Relaxed surfaces of LiNb2O5 (Cmcm)

Miller indices refer to the conventional cell with roughly a = 3.9 Å, b = 10.0 Å, c = 10.6 Å. A slab's termination, or an adsorbate's site, needn't be the most stable one. Unless it was free, the lattice is the bulk crystal's, which may come from another functional.

A (023) slab with N added as an adsorbate (12 Li, 1 N, 24 Nb and 60 O atoms), relaxed in HSE06+D4 with the first 58 atoms held:
97
Lattice="7.7603 0 0 1.9401 18.1479 0 0 0 22.9032" pbc="T T F"
O 3.88 2.337 6.291
O 7.76 2.337 6.291
O 1.94 8.324 6.484
O 5.82 8.324 6.484
O 3.88 5.31 6.695
O 7.76 5.31 6.695
O 1.94 0.182 6.936
O 5.82 0.182 6.936
Li 1.94 6.408 6.935
Li 5.82 6.408 6.935
O 1.94 12.036 6.933
O 5.82 12.036 6.933
Nb 3.88 0.612 7.345
Nb 7.76 0.612 7.345
Nb 1.94 9.84 7.346
Nb 5.82 9.84 7.346
O 3.88 10.348 7.314
O 7.76 10.348 7.314
Nb 3.88 12.55 7.362
Nb 7.76 12.55 7.362
Nb 3.88 3.746 7.524
Nb 7.76 3.746 7.524
O 3.88 14.324 7.908
O 7.76 14.324 7.908
Li 3.88 16.423 7.933
Li 7.76 16.423 7.933
O 1.94 3.75 8.068
O 5.82 3.75 8.068
O 1.94 17.012 8.41
O 5.82 17.012 8.41
O 3.88 1.672 8.769
O 7.76 1.672 8.769
O 1.94 6.469 8.97
O 5.82 6.469 8.97
O 1.94 9.367 9.204
O 5.82 9.367 9.204
O 3.88 12.221 9.318
O 7.76 12.221 9.318
O 3.88 4.319 9.649
O 7.76 4.319 9.649
Li 3.88 10.249 9.8
Li 7.76 10.249 9.8
Nb 1.94 4.625 10.058
Nb 5.82 4.625 10.058
Nb 3.88 13.943 10.113
Nb 7.76 13.943 10.113
O 1.94 14.38 10.245
O 5.82 14.38 10.245
O 3.88 16.1 10.159
O 7.76 16.1 10.159
Nb 1.94 7.707 10.345
Nb 5.82 7.707 10.345
Nb 1.94 16.536 10.29
Nb 5.82 16.536 10.29
Li 3.88 2.083 10.603
Li 7.76 2.083 10.603
O 3.88 8.012 10.754
O 7.76 8.012 10.754
O 0.49 0.033 10.866
O 3.246 0.11 10.945
O 2.014 2.98 11.078
O 5.698 3.084 11.149
O 1.969 5.84 11.421
O 5.856 5.869 11.41
O 5.947 0.33 11.465
O 3.848 10.668 11.596
O 7.745 10.665 11.598
O 3.856 13.464 11.966
O 7.769 13.453 11.966
O 1.925 8.579 12.297
O 5.804 8.593 12.291
O 1.743 16.26 12.348
O 5.907 16.057 12.399
Nb 6.379 17.884 12.442
O 7.727 2.11 12.516
Li 5.817 14.149 12.484
Li 1.884 14.203 12.479
O 3.893 1.823 12.824
Nb 3.867 8.576 12.846
Nb 7.745 8.582 12.847
Nb 9.483 18.131 12.839
Nb 1.961 2.292 12.896
Nb 5.826 2.404 13.011
Nb 3.858 11.711 13.006
Nb 7.746 11.709 13.008
Li 2.381 5.628 13.441
O 1.926 12.115 13.397
O 5.806 12.116 13.375
Li 6.21 5.71 13.459
O 1.507 0.492 13.593
O 3.794 7.041 13.675
O 7.653 7.057 13.687
N 6.058 0.525 13.879
O 1.996 3.726 13.872
O 5.865 3.868 13.956
O 3.87 10.003 14.049
O 7.748 10.007 14.053

A (023) slab (8 Li, 16 Nb and 40 O atoms), relaxed in r2SCAN:
64
Lattice="3.8802 0 0 1.9401 18.1479 0 0 0 25.7479" pbc="T T F"
O 3.88 2.388 7.469
O 1.94 8.321 7.801
O 3.88 5.334 7.956
O 1.94 0.223 8.082
Li 1.94 6.408 8.211
O 1.94 12.002 8.25
Nb 3.88 0.632 8.498
O 3.88 10.322 8.647
Nb 3.88 3.749 8.746
Nb 1.94 9.826 8.68
Nb 3.88 12.518 8.659
Li 3.88 16.41 9.118
O 3.88 14.296 9.163
O 1.94 3.755 9.307
O 1.94 17.04 9.538
O 3.88 1.687 9.929
O 1.94 6.444 10.243
O 1.94 9.358 10.542
O 3.88 12.224 10.633
O 3.88 4.278 10.899
Li 3.88 10.282 11.179
Nb 1.94 4.557 11.319
O 3.88 16.127 11.31
Nb 3.88 13.969 11.385
O 1.94 14.415 11.452
Nb 1.94 16.628 11.455
Nb 1.94 7.66 11.62
Li 3.88 2.082 11.806
O 3.88 7.968 12.046
O 3.88 0.169 12.184
O 1.94 2.956 12.491
O 1.94 5.811 12.687
O 3.88 10.573 13.061
O 3.88 13.428 13.257
O 1.94 16.215 13.564
O 1.94 8.416 13.702
Li 1.94 14.302 13.942
Nb 3.88 8.724 14.128
O 3.88 1.969 14.296
Nb 1.94 17.904 14.293
O 1.94 0.257 14.438
Nb 1.94 2.415 14.363
Nb 3.88 11.828 14.429
Li 1.94 6.102 14.569
O 1.94 12.106 14.849
O 1.94 4.16 15.115
O 3.88 7.026 15.206
O 3.88 9.94 15.505
O 1.94 14.697 15.819
O 1.94 17.492 16.21
O 3.88 12.629 16.441
O 1.94 2.088 16.585
Li 3.88 18.122 16.63
Nb 1.94 12.635 17.002
Nb 1.94 3.866 17.089
O 1.94 6.062 17.101
Nb 3.88 6.558 17.068
Nb 1.94 15.752 17.25
O 3.88 4.382 17.498
Li 3.88 9.976 17.537
O 3.88 16.162 17.666
O 1.94 11.05 17.792
O 3.88 8.063 17.947
O 1.94 13.996 18.279

A (133) slab (12 Li, 24 Nb and 60 O atoms), relaxed in r2SCAN:
96
Lattice="7.6412 0 0 1.2251 12.869 0 0 0 26.8855" pbc="T T F"
O 6.215 3.629 7.42
O 4.664 11.979 7.631
Li 3.08 12.858 8.238
O 0.297 1.159 8.285
O 7.461 11.683 8.25
O 1.245 3.802 8.368
Nb 5.441 5.091 8.406
O 5.429 6.98 8.432
Nb 1.029 10.011 8.605
Nb 7.375 2.77 8.749
O 3.665 4.815 8.768
Nb 5.729 11.268 8.822
O 2.084 8.41 8.853
O 6.778 9.358 8.918
Li 2.804 6.718 9.193
O 2.257 11.35 9.329
O 3.114 1.824 9.392
Li 8.514 12.723 9.611
O 4.484 9.87 9.669
O 6.388 4.612 9.833
Nb 2.409 3.8 9.978
Nb 5.614 8.175 10.006
O 6.037 1.938 10.183
O 5.71 12.371 10.388
Nb 2.627 9.63 10.455
O 0.728 2.964 10.677
O 1.96 5.563 10.718
Nb 4.239 1.438 10.768
O 3.847 7.657 10.843
O 6.824 7.114 10.949
Li 7.552 5.348 11.196
O 3.656 3.299 11.356
O 0.135 0.255 11.508
O 1.512 8.581 11.842
O 6.116 9.363 11.756
Li 5.231 11.081 11.925
Nb 7.219 2.254 12.102
O 3.136 10.946 12.098
Nb 2.579 6.76 12.153
O 3.086 0.705 12.265
Nb 7.308 8.273 12.639
O 5.405 1.651 12.679
O 6.822 4.074 12.765
Nb 2.633 12.647 12.753
Li 4.456 3.853 13.082
O 3.662 5.598 13.086
O 0.796 6.402 13.076
O 0.756 1.801 13.416
O 6.165 11.757 13.469
O 6.126 7.156 13.81
O 3.26 7.959 13.8
Li 2.466 9.705 13.804
Nb 4.289 0.91 14.133
O 7.741 9.483 14.121
Nb 7.255 5.284 14.246
O 1.517 11.906 14.207
O 3.835 12.853 14.62
Nb 4.343 6.798 14.733
O 3.786 2.612 14.787
Nb 7.344 11.303 14.783
Li 1.691 2.477 14.96
O 5.409 4.976 15.044
O 0.805 4.194 15.13
O 5.561 0.433 15.378
O 3.265 10.258 15.53
Li 7.01 8.209 15.689
O 7.738 6.443 15.936
O 3.074 5.901 16.042
Nb 2.682 12.119 16.117
O 4.962 7.994 16.167
O 6.193 10.593 16.209
Nb 4.294 3.928 16.43
O 1.212 1.186 16.498
O 8.526 11.62 16.703
Nb 1.307 5.382 16.88
Nb 4.512 9.758 16.908
O 8.175 8.945 17.052
O 2.438 3.687 17.216
Li 6.049 0.835 17.274
O 3.807 11.733 17.494
O 4.665 2.208 17.557
Li 4.118 6.839 17.692
O 7.784 4.2 17.967
O 4.838 5.147 18.032
Nb 1.192 2.289 18.063
O 3.256 8.742 18.117
Nb 7.188 10.787 18.136
Nb 5.893 3.546 18.28
O 1.492 6.577 18.454
Nb 1.48 8.466 18.479
O 5.676 9.756 18.517
Li 3.842 0.699 18.648
O 7.101 1.875 18.635
O 6.624 12.398 18.6
O 2.258 1.579 19.254
O 8.348 9.928 19.465

A (021) slab (6 Li, 12 Nb and 30 O atoms), relaxed in r2SCAN:
48
Lattice="3.8802 0 0 1.9401 11.5428 0 0 0 29.1348" pbc="T T F"
Li 1.94 8.488 7.798
O 1.94 10.256 7.952
O 3.88 5.153 8.634
O 1.94 7.285 9.124
Nb 1.94 5.096 9.177
O 1.94 3.206 9.406
Nb 1.94 11.008 9.564
O 3.88 11.42 9.797
O 3.88 1.413 10.364
Nb 1.94 1.851 10.733
O 1.94 9.602 10.862
O 1.94 5.488 10.969
Nb 1.94 7.604 10.98
O 3.88 7.631 11.498
Li 3.88 10.102 11.913
O 1.94 2.93 12.227
O 1.94 0.417 12.444
Li 1.94 4.77 12.795
O 1.94 7.214 13.14
Nb 3.88 7.214 13.665
O 3.88 9.378 13.673
O 3.88 5.254 13.816
Nb 1.94 1.545 13.884
O 3.88 1.943 14.22
O 1.94 3.504 14.915
O 1.94 0.193 15.319
Nb 3.88 3.901 15.251
O 3.88 7.611 15.462
Nb 3.88 9.775 15.47
O 1.94 9.775 15.995
Li 3.88 0.677 16.34
O 3.88 5.03 16.69
O 3.88 2.517 16.908
Li 3.88 6.888 17.222
O 3.88 9.359 17.637
Nb 1.94 9.386 18.155
O 1.94 11.502 18.165
O 1.94 7.388 18.273
Nb 3.88 3.596 18.402
O 1.94 4.033 18.771
O 3.88 5.569 19.338
Nb 1.94 5.982 19.571
O 3.88 2.24 19.729
Nb 3.88 0.351 19.958
O 1.94 9.705 20.011
O 1.94 0.293 20.501
O 1.94 6.734 21.183
Li 1.94 8.502 21.337

A (151) slab (12 Li, 24 Nb and 60 O atoms), relaxed in r2SCAN:
96
Lattice="10.8909 0 0 3.456 10.5752 0 0 0 27.4311" pbc="T T F"
O 11.045 0.848 7.945
Li 3.492 6.235 8.068
O 12.228 9.243 8.307
O 4.225 4.65 8.504
Nb 14.035 9.692 8.693
O 3.915 7.799 8.926
Nb 11.035 2.295 9.136
O 9.315 2.959 9.36
O 6.918 4.142 9.49
O 7.567 0.917 9.771
Nb 5.11 4.352 10.01
O 11.592 4.423 10.039
Li 10.681 6.021 9.961
O 6.89 8.132 10.094
Nb 11.449 9.664 10.063
O 4.532 9.874 10.167
O 9.517 9.227 10.441
Nb 7.786 2.634 10.536
O 11.703 7.461 10.5
Nb 5.054 8.091 10.484
O 1.307 2.03 10.576
O 5.312 5.996 10.901
Li 7.364 5.953 10.982
O 3.555 3.668 11.107
O 5.836 2.648 11.159
Li 1.836 0.457 11.517
O 4.029 0.463 11.491
Nb 1.612 3.856 11.515
Nb 7.981 9.145 11.517
O 8.335 4.417 11.723
O 12.154 9.608 11.807
O 3.608 7.818 11.901
O 8.596 1.973 12.135
O 8.369 7.102 12.103
Nb 12.525 7.586 12.145
O 5.907 8.86 12.315
Nb 4.378 2.135 12.405
O 1.955 5.629 12.364
O 11.044 3.499 12.83
Li 4.181 5.729 12.76
Li 9.312 0.364 13.024
O 2.463 2.306 12.966
Nb 9.078 3.659 13.217
O 0.633 0.201 13.272
O 8.709 9.266 13.259
O 11.044 7.548 13.428
O 4.807 4.017 13.519
Nb 4.44 8.852 13.621
Nb 9.065 7.297 13.81
O 5.242 1.556 13.912
O 13.352 8.601 14.003
Nb 0.971 1.914 14.214
O 9.416 5.372 14.159
O 4.796 6.882 14.172
Li 11.628 5.209 14.407
O 7.586 3.268 14.465
O 9.896 2.075 14.601
Li 9.324 10.42 14.671
Nb 5.671 3.438 15.026
O 7.598 7.289 15.116
O 11.55 10.52 15.067
O 1.453 3.601 15.296
Nb 11.871 8.562 15.286
O 5.136 9.047 15.328
O 9.897 8.33 15.53
O 12.242 6.54 15.624
O 1.714 1.156 15.708
Nb 8.437 1.717 15.916
O 6.02 5.11 15.94
Li 8.213 5.116 15.914
Nb 5.524 7.004 15.914
O 6.494 1.905 16.324
O 4.213 2.925 16.272
Li 6.141 10.196 16.45
O 8.193 10.152 16.53
Nb 2.262 2.939 16.895
O 8.742 3.543 16.856
Nb 8.451 8.057 16.947
O 12.693 8.688 16.931
O 3.988 6.922 16.99
O 8.973 6.275 17.264
O 6.615 8.017 17.337
O 9.348 1.15 17.393
Nb 4.939 1.221 17.421
Nb 12.947 6.484 17.368
Li 13.715 10.127 17.47
O 2.482 4.656 17.661
O 3.131 1.432 17.941
O 11.625 2.615 18.071
Nb 9.904 3.278 18.295
O 9.59 8.35 18.505
Nb 10.361 6.456 18.738
O 5.824 0.923 18.927
O 12.168 6.905 19.124
Li 10.013 9.913 19.363
O 9.895 4.725 19.486

A (101) slab (12 Li, 24 Nb and 60 O atoms), relaxed in r2SCAN:
96
Lattice="9.9022 0 0 0 11.1256 0 0 0 25.6896" pbc="T T F"
O 2.186 7.967 7.09
O 4.699 2.474 7.427
O 4.903 10.675 7.581
Li 6.506 2.962 7.696
O 0.208 5.16 7.854
Li 3.592 9.052 7.869
O 7.642 1.326 8.039
O 6.825 6.653 8.136
Nb 1.304 6.908 8.19
Nb 3.939 1.134 8.32
O 9.429 7.482 8.391
O 2.191 0.144 8.563
Nb 8.417 5.739 8.612
Li 1.454 3.938 8.665
O 2.674 5.494 8.74
Nb 6.45 11.086 8.667
O 7.827 3.846 9.034
O 4.456 7.918 9.422
O 6.865 9.366 9.385
O 0.439 2.476 9.468
Nb 8.514 2.117 9.723
Nb 6.222 7.548 9.787
O 3.296 1.95 9.99
O 1.808 7.499 10.001
Nb 1.409 0.701 10.216
O 9.491 0.288 10.311
Nb 3.486 6.175 10.347
O 6.851 0.857 10.386
O 8.09 6.247 10.428
O 5.326 5.81 10.494
Li 8.222 10.094 10.994
Li 6.695 4.554 11.121
O 1.946 10.135 11.132
O 2.934 4.524 11.247
O 9.432 8.736 11.609
O 8.084 2.642 11.652
O 5.432 3.19 11.692
O 6.747 8.013 11.711
Nb 1.339 8.425 11.716
Nb 3.626 2.815 11.777
O 1.81 1.625 12.012
O 3.132 7.145 12.089
Nb 6.322 1.319 12.259
Nb 8.548 6.881 12.282
O 4.541 0.918 12.355
O 0.435 6.5 12.361
Li 3.201 10.706 12.792
O 7.045 10.691 12.769
Li 1.75 5.156 12.898
O 7.809 5.171 12.921
O 0.41 3.818 13.334
O 4.516 9.362 13.328
Nb 8.531 3.417 13.431
Nb 6.305 8.981 13.408
O 1.82 8.717 13.6
O 3.141 3.112 13.678
Nb 1.325 1.921 13.913
O 9.421 1.546 13.997
O 6.769 2.094 14.038
Nb 3.613 7.437 13.974
O 8.107 7.849 13.979
O 5.421 7.126 14.081
O 2.017 0.212 14.443
Li 8.158 0.182 14.569
O 3.005 5.727 14.558
Li 6.632 5.768 14.696
O 9.528 10.052 15.196
O 8.002 3.879 15.304
O 6.763 9.615 15.261
Nb 1.465 9.687 15.342
O 5.362 4.448 15.379
Nb 3.542 4.035 15.474
O 1.655 2.786 15.699
O 3.143 8.363 15.688
Nb 8.631 8.314 15.903
Nb 6.34 2.619 15.967
O 4.512 2.26 16.222
O 7.988 6.496 16.305
O 0.496 7.944 16.268
O 7.026 0.89 16.656
O 2.277 10.368 16.95
Li 3.497 0.799 17.025
Nb 8.403 4.776 17.023
O 2.76 4.592 17.126
Nb 6.436 10.123 17.078
O 5.424 8.38 17.299
Nb 1.012 3.602 17.37
Nb 3.647 8.953 17.499
O 8.028 9.209 17.554
O 7.211 3.411 17.651
Li 1.359 6.81 17.821
O 4.743 10.702 17.835
Li 8.347 1.774 17.994
O 0.048 5.187 18.108
O 0.252 2.263 18.263
O 2.766 7.895 18.6

A (001) slab (4 Li, 8 Nb and 20 O atoms), relaxed in r2SCAN:
32
Lattice="3.8802 0 0 0 9.9022 0 0 0 25.2071" pbc="T T F"
O 1.94 7.262 7.599
Li 0 7.953 7.631
O 1.94 4.568 8.789
O 0 9.461 8.798
Nb 1.94 6.354 9.157
Nb 0 1.279 9.442
O 1.94 1.787 9.452
O 0 6.761 9.519
O 0 3.188 10.492
O 1.94 8.071 10.624
Nb 1.94 3.651 10.695
Nb 0 8.447 10.827
O 0 0.408 11.205
O 1.94 5.403 11.2
O 1.94 2.87 12.548
Li 0 1.782 12.626
Li 1.94 6.733 12.581
O 0 7.821 12.659
O 0 0.451 14.007
O 1.94 5.359 14.002
Nb 1.94 3.496 14.38
Nb 0 8.602 14.512
O 0 3.12 14.583
O 1.94 8.139 14.715
O 1.94 1.809 15.688
Nb 1.94 6.23 15.765
O 0 6.738 15.755
Nb 0 1.403 16.05
O 1.94 4.509 16.409
O 0 9.519 16.418
O 0 2.311 17.608
Li 1.94 3.002 17.576

A (131) slab (10 Li, 20 Nb and 50 O atoms), relaxed in r2SCAN:
80
Lattice="7.6412 0 0 2.9555 10.7259 0 0 0 28.3797" pbc="T T F"
Li 5.552 5.907 7.92
O 2.61 0.664 7.955
O 6.218 4.227 8.141
O 1.388 3.441 8.381
O 6.042 7.475 8.741
Nb 5.426 9.688 8.786
O 3.73 9.21 9.291
Nb 2.422 1.985 9.355
Nb 7.436 3.815 9.363
O 9.069 7.703 9.462
O 6.853 9.485 10.04
Li 2.15 5.61 10.067
Nb 7.304 7.533 10.115
O 7.781 5.463 10.232
O 0.729 2.054 10.322
O 3.855 1.537 10.481
O 3.051 3.921 10.508
O 6.145 3.144 10.797
Nb 2.542 8.741 10.835
O 9.663 10.614 10.964
O 3.282 6.692 11.073
Li 7.585 10.691 11.298
Nb 4.296 3.223 11.638
Nb 7.196 1.524 11.841
O 6.165 7.206 11.766
O 8.486 8.308 11.843
Li 6.958 4.963 12.32
O 3.741 8.793 12.292
O 4.819 4.868 12.622
Nb 4.357 6.805 12.553
O 5.436 1.59 12.719
O 7.861 3.33 12.914
O 0.748 0.863 13.082
O 3.155 2.606 13.176
O 6.784 10.1 13.295
Nb 7.269 8.199 13.381
O 7.848 6.113 13.596
Li 4.536 9.932 13.647
Nb 1.399 2.626 14.124
O 3.183 6.594 14.172
O 5.469 7.786 14.208
Nb 4.297 1.028 14.256
Li 4.115 4.448 14.733
O 8.445 8.267 14.784
Nb 9.023 6.181 14.999
O 1.867 4.28 15.085
O 2.541 1.048 15.203
O 4.948 2.791 15.298
O 5.477 0.325 15.466
O 7.901 2.064 15.661
Nb 4.295 7.575 15.827
O 3.832 9.512 15.758
O 4.911 5.587 16.088
Li 9.335 9.417 16.06
Nb 6.141 2.13 16.539
O 7.807 6.072 16.537
O 2.487 7.174 16.614
Nb 1.401 0.431 16.741
Li 1.067 3.689 17.082
O 5.369 7.688 17.307
O 6.63 3.766 17.415
Nb 6.11 5.639 17.545
O 7.192 0.511 17.582
O 1.842 2.118 17.898
O 5.6 10.459 17.871
O 4.967 1.6 18.057
O 8.512 8.917 18.148
O 1.798 4.895 18.339
Nb 8.989 6.847 18.265
Li 6.502 8.77 18.313
O 7.224 6.677 18.917
Nb 3.274 1.67 19.025
Nb 8.857 10.565 19.017
O 4.921 5.17 19.089
Nb 3.226 4.692 19.593
O 2.61 6.905 19.639
O 4.308 0.214 19.999
O 10.075 10.153 20.239
O 3.087 2.99 20.425
Li 3.1 8.473 20.459

A (130) slab (10 Li, 20 Nb and 50 O atoms), relaxed in r2SCAN:
80
Lattice="7.6412 0 0 0 10.4271 0 0 0 27.9927" pbc="T T F"
O 5.513 2.607 7.006
Nb 5.458 1.096 8.18
Nb 5.458 4.118 8.18
Li 5.251 7.82 8.407
O 6.028 6.197 8.64
O 6.028 9.444 8.64
O 3.766 0.786 8.821
O 3.766 4.428 8.821
O 1.433 5.828 9.304
O 1.433 9.813 9.304
O 6.907 1.223 9.382
O 6.907 3.991 9.382
O 2.031 2.607 10.034
Nb 7.315 5.9 9.985
Nb 7.315 9.741 9.985
Li 2.071 7.82 10.26
Nb 2.522 0.76 10.377
Li 0.004 2.607 10.445
Nb 2.522 4.454 10.377
O 7.594 7.82 10.489
O 3.248 6.445 11.094
O 3.248 9.196 11.094
O 0.821 0.553 11.446
O 0.821 4.661 11.446
O 6.136 5.717 11.641
O 6.136 9.924 11.641
O 3.702 1.119 11.796
O 3.702 4.095 11.796
O 6.788 2.607 12.436
Nb 4.329 5.979 12.485
Nb 4.329 9.661 12.485
Li 6.965 7.82 12.635
Li 4.479 2.607 12.771
Nb 7.257 0.785 12.991
Nb 7.257 4.429 12.991
O 4.838 7.82 13.031
O 0.215 6.398 13.652
O 0.215 9.243 13.652
O 5.469 0.586 13.89
O 5.469 4.627 13.89
O 3.182 5.8 14.103
O 3.182 9.841 14.103
O 0.795 1.184 14.341
O 0.795 4.029 14.341
O 3.814 2.607 14.961
Nb 1.395 5.998 15.002
Nb 1.395 9.642 15.002
Li 4.172 7.82 15.222
Li 1.687 2.607 15.357
Nb 4.323 0.766 15.508
Nb 4.323 4.448 15.508
O 1.864 7.82 15.556
O 4.95 6.333 16.196
O 4.95 9.308 16.196
O 2.516 0.503 16.352
O 2.516 4.71 16.352
O 0.19 5.766 16.546
O 0.19 9.874 16.546
O 5.403 1.231 16.899
O 5.403 3.982 16.899
O 1.057 2.607 17.504
Li 1.006 7.82 17.548
Nb 6.13 5.973 17.616
Nb 6.13 9.668 17.616
Li 6.581 2.607 17.733
Nb 1.337 0.686 18.007
Nb 1.337 4.527 18.007
O 6.621 7.82 17.959
O 1.745 6.436 18.61
O 1.745 9.204 18.61
O 7.219 0.614 18.689
O 7.219 4.599 18.689
O 4.886 5.999 19.171
O 4.886 9.641 19.171
O 2.624 0.983 19.352
O 2.624 4.231 19.352
Li 3.401 2.607 19.586
Nb 3.194 6.31 19.813
Nb 3.194 9.331 19.813
O 3.139 7.82 20.986

A (012) slab (10 Li, 20 Nb and 50 O atoms), relaxed in r2SCAN with the first 32 atoms held:
80
Lattice="3.8802 0 0 0 22.3817 0 0 0 26.7433" pbc="T T F"
Nb 1.94 14.707 11.134
Nb 1.94 11.579 11.235
O 0 15.023 11.547
O 1.94 1.019 12.032
Li 0 9.102 12.003
O 1.94 4.97 12.146
Nb 0 5.49 12.174
O 0 17.694 12.243
O 0 20.572 12.15
O 1.94 12.973 12.433
Nb 1.94 2.796 12.503
O 0 3.315 12.53
O 1.94 10.095 12.526
O 0 7.266 12.645
Li 1.94 21.565 12.673
O 1.94 15.644 13.129
Nb 0 19.088 13.441
Nb 0 15.96 13.542
O 1.94 19.404 13.854
O 0 5.4 14.338
Li 1.94 13.483 14.31
O 1.94 2.571 14.457
O 0 9.351 14.453
Nb 1.94 9.871 14.48
O 1.94 22.075 14.549
O 0 17.354 14.74
Nb 0 7.177 14.809
O 1.94 7.696 14.837
O 0 14.476 14.833
Li 0 3.564 14.98
O 1.94 11.647 14.951
O 0 20.025 15.436
O 1.94 14.824 7.275
O 1.94 18.544 7.305
Li 0 0.426 7.716
O 0 8.885 7.706
Nb 0 19.085 7.671
O 0 11.875 7.787
Li 1.94 12.974 7.917
Nb 1.94 16.431 7.95
O 0 16.912 7.861
O 1.94 1.077 8.006
O 0 20.907 7.975
O 1.94 6.818 8.604
Nb 0 10.412 8.784
Nb 0 7.277 8.956
O 1.94 10.512 9.336
O 0 19.034 9.669
Nb 1.94 1.155 9.809
O 0 0.615 9.9
Li 1.94 4.975 9.891
O 1.94 13.322 9.927
O 1.94 16.237 9.866
O 0 5.68 10.229
O 0 8.521 10.224
Nb 0 20.857 10.213
O 1.94 21.317 10.229
O 1.94 2.94 10.276
Li 0 17.19 10.41
O 0 11.26 10.835
Nb 1.94 0.998 15.777
Nb 1.94 20.2 15.96
O 0 1.424 16.191
O 0 7.026 16.731
O 1.94 9.778 16.714
Nb 0 14.254 16.747
O 1.94 13.759 16.787
Li 0 17.717 16.788
O 0 4.264 16.896
Nb 1.94 11.594 17.026
O 1.94 18.731 16.959
O 1.94 21.711 17.035
Li 1.94 7.753 17.059
O 0 12.139 17.371
O 0 15.848 17.446
O 1.94 2.163 17.833
Nb 0 2.664 17.974
Nb 0 5.671 18.243
O 1.94 6.173 18.52
O 0 3.994 19.306

A (241) slab (14 Li, 28 Nb and 70 O atoms), relaxed in r2SCAN:
112
Lattice="11.7047 0 0 5.4749 11.327 0 0 0 26.745" pbc="T T F"
O 15.18 11.302 7.394
O 6.719 0.044 7.825
Li 8.542 9.109 7.932
O 10.351 9.108 8.126
O 7.308 10.372 8.445
Nb 16.657 10.684 8.416
O 2.684 2.114 8.534
Nb 8.447 0.607 8.714
Li 5.036 2 9.085
Nb 11.197 10.342 9.083
O 11.964 0.827 9.339
O 4.756 9.089 9.298
Nb 2.23 0.481 9.52
O 6.919 2.191 9.521
O 12.076 4.091 9.471
O 8.883 4.723 9.453
O 9.436 1.991 9.554
O 4.328 0.177 9.651
Nb 2.24 3.61 9.743
O 4.402 3.56 9.855
O 5.224 6.489 10.027
O 13.184 10.671 9.991
Li 11.179 2.205 10.343
Nb 10.654 5.182 10.25
Nb 8.073 3.25 10.445
Li 7.496 6.329 10.589
O 2.742 5.181 10.699
O 11.298 9.231 10.809
O 1.835 2.26 11.005
Nb 4.777 4.959 11.016
O 9.363 6.8 10.971
O 11.809 6.385 11.135
Nb 4.697 8.159 11.078
O 14.478 8.441 11.13
O 6.735 4.509 11.231
O 6.891 8.026 11.32
O 7.58 11 11.382
O 10.255 3.834 11.519
Li 13.645 6.581 11.753
Nb 13.188 9.726 11.767
Nb 10.523 7.796 11.992
Li 9.934 10.96 11.958
O 8.269 2.308 12.201
O 5.153 9.558 12.24
O 4.396 6.682 12.433
Nb 7.24 9.338 12.544
O 11.804 11.281 12.458
O 11.38 1.53 12.644
Nb 1.618 1.302 12.74
O 9.196 9.08 12.711
O 4.427 4.177 12.848
O 14.259 10.79 12.819
O 3.778 1.183 12.875
O 12.426 8.381 13.002
Nb 10.095 2.877 13.249
Li 16.114 10.961 13.34
Li 6.871 4.24 13.405
Nb 7.415 0.997 13.496
O 10.558 6.82 13.743
O 2.027 2.691 13.87
O 8.725 4.411 13.926
O 6.853 11.024 13.897
Nb 4.187 2.572 14.005
O 13.788 6.121 14.034
O 6.13 2.344 14.101
Nb 4.04 5.863 14.201
O 11.18 3.92 14.287
O 6.884 8.519 14.312
O 9.24 1.567 14.544
O 6.126 5.643 14.505
Li 13.05 4.241 14.787
Nb 12.461 7.405 14.753
Nb 9.796 5.476 14.978
Li 9.34 8.62 14.992
O 7.255 0.041 15.226
O 3.699 4.201 15.363
O 4.389 7.176 15.425
O 16.25 10.692 15.514
O 8.506 6.76 15.615
O 11.175 8.816 15.61
O 3.97 1.614 15.74
Nb 6.583 7.042 15.667
Nb 6.502 10.242 15.729
O 13.622 8.401 15.774
O 11.687 5.97 15.936
O 8.538 10.021 16.046
Li 15.488 8.872 16.156
Nb 9.436 0.624 16.3
Li 6.33 1.669 16.402
Nb 12.33 10.019 16.495
O 6.055 8.712 16.718
O 9.8 4.53 16.754
O 1.403 0.314 16.89
Nb 3.565 0.264 17.002
O 13.182 3.697 17.094
O 10.59 1.683 17.224
O 8.073 1.883 17.191
Nb 3.574 3.393 17.225
O 14.101 10.479 17.292
O 10.908 11.11 17.274
O 5.546 3.048 17.406
O 6.523 6.112 17.447
Li 12.474 1.874 17.66
Nb 11.788 4.86 17.662
Nb 9.063 3.267 18.031
O 3.121 1.76 18.211
Nb 6.327 4.517 18.329
O 3.972 4.829 18.3
O 12.634 6.093 18.619
Li 14.442 6.093 18.813
O 10.79 3.83 18.92
O 7.805 3.899 19.351
